Relaxed structures: R-3c Al2O3(0001) on R-3m Bi2Te2Se(0001)

3 cells of Al2O3(0001) on 4 of Bi2Te2Se(0001), with [1-100] along [1-210]; the film is strained by +4.7% and +4.7% in the plane and −2.0% along its normal. The learned potential PET-MAD placed the film on the substrate, for up to three pairs of terminations. DFT then relaxed up to 6 Å on each side of the interface, with the rest of the substrate held and the rest of the film rigid, and the same atoms of each slab alone.

The interface (48 Al, 24 Bi, 72 O, 12 Se and 24 Te atoms), relaxed in r2SCAN+rVV10:
180
Lattice="8.6126 0 0 -4.3063 7.4588 0 0 0 60.48" pbc="T T F"
Te 0.008 0.005 7.355
Te 4.315 0.005 7.355
Te -2.145 3.734 7.355
Te 2.162 3.734 7.355
Bi 2.159 1.248 9.11
Bi 6.466 1.248 9.11
Bi 0.006 4.977 9.11
Bi 4.313 4.977 9.11
Se 0.005 2.49 10.961
Se 4.311 2.49 10.961
Se -2.148 6.219 10.961
Se 2.158 6.219 10.961
Bi 0 0 12.797
Bi 4.306 0 12.797
Bi -2.153 3.729 12.797
Bi 2.153 3.729 12.797
Te 2.153 1.243 14.556
Te 6.46 1.243 14.556
Te 0 4.973 14.556
Te 4.306 4.973 14.556
Te 0 2.486 17.66
Te 4.306 2.486 17.66
Te -2.153 6.216 17.66
Te 2.153 6.216 17.66
Bi 0 0 19.419
Bi 4.306 0 19.419
Bi -2.153 3.729 19.419
Bi 2.153 3.729 19.419
Se 2.153 1.243 21.265
Se 6.46 1.243 21.265
Se 0 4.973 21.265
Se 4.306 4.973 21.265
Bi 0 2.486 23.112
Bi 4.306 2.486 23.112
Bi -2.153 6.216 23.112
Bi 2.153 6.216 23.112
Te 0 0 24.871
Te 4.306 0 24.871
Te -2.153 3.729 24.871
Te 2.153 3.729 24.871
Te 2.153 1.243 27.975
Te 6.46 1.243 27.975
Te 0 4.973 27.975
Te 4.306 4.973 27.975
Bi 0 2.486 29.734
Bi 4.306 2.486 29.734
Bi -2.153 6.216 29.734
Bi 2.153 6.216 29.734
Se -0.002 0.01 31.558
Se 4.253 0.032 31.612
Se -2.104 3.706 31.587
Se 2.144 3.729 31.559
Bi 2.234 1.19 33.408
Bi 4.323 4.967 33.4
Bi 6.47 1.29 33.47
Bi -0.036 4.952 33.461
Te -0.041 2.52 35.213
Te 4.303 2.503 35.186
Te -2.168 6.208 35.201
Te 2.219 6.184 35.171
Al -1.045 3.142 37.955
Al 3.218 5.653 38.005
O 1.75 1.575 38.231
O 3.2 3.937 38.241
O 6.095 4.031 38.211
O -1.11 6.402 38.25
O 4.736 6.458 38.238
O 7.503 1.434 38.253
O 4.754 1.496 38.254
O 0.437 3.995 38.251
O 1.767 6.545 38.305
Al 3.227 0.676 38.478
Al 0.361 0.67 39.042
Al 4.686 3.162 39.034
Al 0.358 5.639 39.062
Al 6.115 0.691 39.336
Al 1.782 3.159 39.319
Al -2.492 5.619 39.311
O 0.359 2.196 40.341
O 3.325 2.34 40.294
O 5.996 2.404 40.346
O 4.672 4.671 40.321
O -0.952 4.871 40.342
O 1.684 4.887 40.342
O 0.33 7.216 40.321
O -2.557 7.373 40.29
O 3.374 7.365 40.341
Al 3.237 0.67 41.237
Al -1.066 3.158 41.163
Al 3.239 5.642 41.166
Al 0.349 0.683 41.656
Al 4.695 3.164 41.656
Al 0.368 5.626 41.664
O 1.929 1.426 42.471
O 4.549 1.428 42.472
O 7.546 1.644 42.471
O 0.243 3.915 42.472
O 6.235 3.913 42.471
O 3.24 4.13 42.471
O 1.929 6.399 42.471
O 4.549 6.401 42.472
O -1.067 6.617 42.471
Al 6.11 0.67 43.265
Al 1.804 3.157 43.265
Al -2.502 5.643 43.265
Al 3.24 0.67 43.793
Al -1.066 3.156 43.793
Al 3.24 5.643 43.793
O 6.109 2.183 44.588
O 0.495 2.399 44.586
O 3.115 2.401 44.587
O 1.803 4.67 44.588
O -1.191 4.887 44.587
O 4.801 4.885 44.586
O -2.503 7.156 44.588
O 0.495 7.372 44.586
O 3.115 7.374 44.587
Al 0.369 0.67 45.381
Al 4.675 3.156 45.381
Al 0.369 5.642 45.381
Al 6.111 0.67 45.908
Al 1.804 3.156 45.908
Al -2.502 5.643 45.908
O 1.678 1.428 46.703
O 7.671 1.426 46.702
O 4.675 1.644 46.702
O 3.364 3.913 46.702
O 5.985 3.915 46.703
O 0.369 4.13 46.702
O -0.942 6.399 46.702
O 1.678 6.401 46.703
O 4.675 6.617 46.702
Al 3.239 0.67 47.496
Al -1.067 3.157 47.496
Al 3.239 5.643 47.496
Al 0.369 0.67 48.024
Al 4.675 3.156 48.024
Al 0.369 5.643 48.024
O 3.239 2.183 48.818
O 0.244 2.401 48.817
O 6.236 2.399 48.817
O -1.068 4.67 48.818
O 1.93 4.885 48.817
O 4.551 4.887 48.817
O 3.239 7.156 48.818
O -2.376 7.372 48.817
O 0.244 7.374 48.817
Al 6.11 0.669 49.629
Al 1.804 3.156 49.629
Al -2.502 5.642 49.629
Al 3.24 0.67 50.101
Al -1.066 3.157 50.101
Al 3.24 5.643 50.101
O 4.771 1.425 50.962
O 7.436 1.454 50.962
O 1.821 1.618 50.962
O 0.465 3.911 50.962
O 3.129 3.94 50.962
O 6.127 4.105 50.962
O -1.177 6.426 50.962
O 4.771 6.397 50.962
O 1.821 6.591 50.962
Al 0.37 0.671 51.956
Al 4.676 3.157 51.956
Al 0.37 5.643 51.956
Al 6.112 0.671 52.242
Al 1.806 3.157 52.242
Al -2.501 5.643 52.242
O 0.405 2.261 53.042
O 6.035 2.333 53.042
O 3.282 2.394 53.043
O 4.711 4.748 53.042
O 1.729 4.819 53.042
O -1.024 4.88 53.043
O 0.405 7.234 53.042
O -2.578 7.306 53.042
O 3.282 7.367 53.043
Al 3.241 0.672 53.137
Al -1.065 3.158 53.137
Al 3.241 5.645 53.137

The strained slab of R-3c Al2O3(0001) alone (48 Al and 72 O atoms), relaxed in r2SCAN+rVV10:
120
Lattice="8.6126 0 0 -4.3063 7.4588 0 0 0 28" pbc="T T F"
Al 3.256 0.666 6.575
O 7.521 1.431 6.604
O 4.767 1.492 6.604
O 1.785 1.562 6.604
Al -1.051 3.152 6.575
O 3.215 3.917 6.604
O 0.461 3.978 6.604
O 6.091 4.048 6.604
Al 3.256 5.639 6.575
O -1.091 6.403 6.604
O 1.785 6.535 6.604
O 4.767 6.464 6.604
Al 0.385 0.666 7.392
Al 4.691 3.153 7.392
Al 0.384 5.639 7.392
Al 6.126 0.666 7.673
Al 1.82 3.152 7.673
Al -2.486 5.639 7.673
O 0.367 2.204 8.683
O 3.369 2.368 8.682
O 6.031 2.4 8.683
O 4.673 4.69 8.683
O -0.938 4.854 8.683
O 1.725 4.886 8.683
O 0.366 7.176 8.683
O 3.369 7.34 8.683
O -2.581 7.372 8.683
Al 3.255 0.666 9.552
Al -1.051 3.152 9.552
Al 3.255 5.639 9.552
Al 0.385 0.666 10.008
Al 4.691 3.152 10.008
Al 0.385 5.638 10.008
O 1.945 1.421 10.828
O 4.565 1.423 10.829
O 7.562 1.639 10.828
O 0.259 3.91 10.829
O 6.251 3.908 10.828
O 3.256 4.126 10.828
O 1.945 6.394 10.828
O 4.565 6.396 10.829
O -1.05 6.612 10.828
Al 6.127 0.666 11.622
Al 1.82 3.152 11.622
Al -2.486 5.638 11.622
Al 3.256 0.665 12.15
Al -1.05 3.151 12.15
Al 3.256 5.638 12.15
O 6.126 2.179 12.945
O 0.511 2.394 12.943
O 3.131 2.396 12.944
O 1.819 4.665 12.945
O -1.175 4.883 12.944
O 4.817 4.88 12.943
O -2.487 7.151 12.945
O 0.511 7.367 12.943
O 3.131 7.369 12.944
Al 0.385 0.665 13.738
Al 4.691 3.151 13.738
Al 0.385 5.637 13.738
Al 6.127 0.665 14.265
Al 1.82 3.152 14.265
Al -2.486 5.638 14.265
O 1.694 1.423 15.06
O 7.687 1.421 15.059
O 4.692 1.639 15.059
O 3.381 3.908 15.059
O 6.001 3.91 15.06
O 0.385 4.126 15.059
O -0.926 6.394 15.059
O 1.694 6.396 15.06
O 4.691 6.612 15.059
Al 3.256 0.666 15.853
Al -1.051 3.152 15.853
Al 3.256 5.638 15.853
Al 0.385 0.665 16.381
Al 4.692 3.151 16.381
Al 0.385 5.638 16.381
O 3.255 2.179 17.175
O 0.261 2.396 17.174
O 6.253 2.394 17.174
O -1.052 4.665 17.175
O 1.946 4.88 17.174
O 4.567 4.883 17.174
O 3.255 7.151 17.175
O -2.36 7.367 17.174
O 0.26 7.369 17.174
Al 6.127 0.665 17.985
Al 1.82 3.151 17.985
Al -2.486 5.637 17.985
Al 3.256 0.666 18.458
Al -1.05 3.152 18.458
Al 3.256 5.638 18.458
O 4.787 1.42 19.319
O 7.452 1.449 19.319
O 1.837 1.614 19.319
O 0.481 3.906 19.319
O 3.145 3.935 19.319
O 6.144 4.1 19.319
O -1.161 6.421 19.319
O 4.787 6.393 19.319
O 1.837 6.586 19.319
Al 0.386 0.666 20.313
Al 4.692 3.152 20.313
Al 0.386 5.638 20.313
Al 6.128 0.666 20.599
Al 1.822 3.152 20.599
Al -2.485 5.639 20.599
O 0.421 2.257 21.399
O 6.051 2.328 21.399
O 3.298 2.389 21.4
O 4.728 4.743 21.399
O 1.745 4.814 21.399
O -1.008 4.876 21.4
O 0.421 7.229 21.399
O -2.561 7.301 21.399
O 3.298 7.362 21.4
Al 3.257 0.667 21.494
Al -1.049 3.154 21.494
Al 3.257 5.64 21.494
